Relaxed structures: bilayer TaFe2Te2

The layers stand free in vacuum.

One layer alone (4 Fe, 2 Ta and 4 Te atoms), relaxed in r2SCAN+rVV10:
10
Lattice="3.4071 0 0 0 6.9587 0 0 0 29.16" pbc="T T F"
Te 2.555 0.672 16.272
Te 0.852 4.151 16.352
Fe 2.555 2.785 17.858
Fe 2.555 5.517 17.857
Ta 0.852 0.671 18.603
Ta 0.852 4.151 19.307
Fe 2.555 2.037 20.054
Fe 2.555 6.264 20.053
Te 0.852 0.671 21.558
Te 2.555 4.151 21.638
